Relaxed crystal structures

CdInSbTe (Pmn21), relaxed in r2SCAN+rVV10:
{"group": "Pmn2_1", "cell": {"a": 4.605, "b": 9.233, "c": 6.53}, "sites": [["Cd", "2a", 0, 0.1325, 0], ["In", "2a", 0, 0.6144, -0.0087], ["Te", "2a", 0, 0.8761, 0.7553], ["Sb", "2a", 0, 0.3699, 0.7368]]}
